Rb4BeAsP (R3m)

This crystal was built from Cs4BeP2 (R-3m; itself a constructed crystal) by replacing 50% of the P by As in an ordered pattern, then replacing Cs by Rb.

Method
HSE06: hybrid DFT (our DFT code), gave the structure
r2SCAN: meta-GGA DFT (our DFT code), relaxed for itself
PET-OMAD-S: machine-learned potential, relaxed for itself
rSCAN: meta-GGA DFT (GPAW), relaxed for itself

Computing times, on virtual CPUs of a shared AMD EPYC server
Method | k-points | One run
HSE06 (our DFT code) | 5×5×5 | 38 s on 4 CPUs
HSE06 (VASP) | 3×3×3 | not given
r2SCAN (our DFT code) | 5×5×5 | 40 s on 1 CPU
rSCAN (GPAW) | 5×5×5 | not given
mTASK (VASP) | 5×5×5 | not given
r2SCANh (VASP) | 3×3×3 | not given
PET-OMAD-S | n/a | under 1 s on 1 CPU
One run is the wall time to compute the 7-atom cell from scratch, at fixed geometry with those k-points, plus any analysis of its bands, orbitals and charges, which differs between methods. Semilocal runs correct the energies, forces and stresses of HSE06 (VASP) for a coarse k-mesh, and a single run's time leaves them out.

The formation energy's elemental references include orthorhombic P.

Properties
Property | Method and value
Band gap (eV) | HSE06 gives 1.44, r2SCAN gives 1.20, rSCAN gives 1.13
Formation energy (eV/atom) | HSE06 gives −0.417, r2SCAN gives −0.515, PET-OMAD-S gives −0.343, rSCAN gives −0.485
Volume per atom (Å³) | HSE06 gives 37.62, r2SCAN gives 37.42, PET-OMAD-S gives 36.21, rSCAN gives 37.50
Bulk modulus (GPa) | PET-OMAD-S gives 16
Harmonic-mean electron mass (m_e) | HSE06 gives 0.289, r2SCAN gives 0.303, rSCAN gives 0.297
Harmonic-mean hole mass (m_e) | HSE06 gives 1.82, r2SCAN gives 1.94, rSCAN gives 1.93

In HSE06 the gap is indirect; the conduction edge is mainly Rb s, As s and P s. mTASK in the program VASP disagrees on the band gap, giving 3.91 eV.

Stability
At 0 K, PBEsol in the program VASP finds no imaginary vibration at the zone centre.

Structure
The crystal is trigonal, R3m (No. 160, hexagonal axes), with a = 5.892 Å, c = 26.281 Å. Its sites are Be 3a (0, 0, 0.9980); As 3a (0, 0, 0.0774); P 3a (0, 0, 0.9226); Rb 3a (0, 0, 0.2098), 3a (0, 0, 0.7928), 3a (0, 0, 0.3733), 3a (0, 0, 0.6262).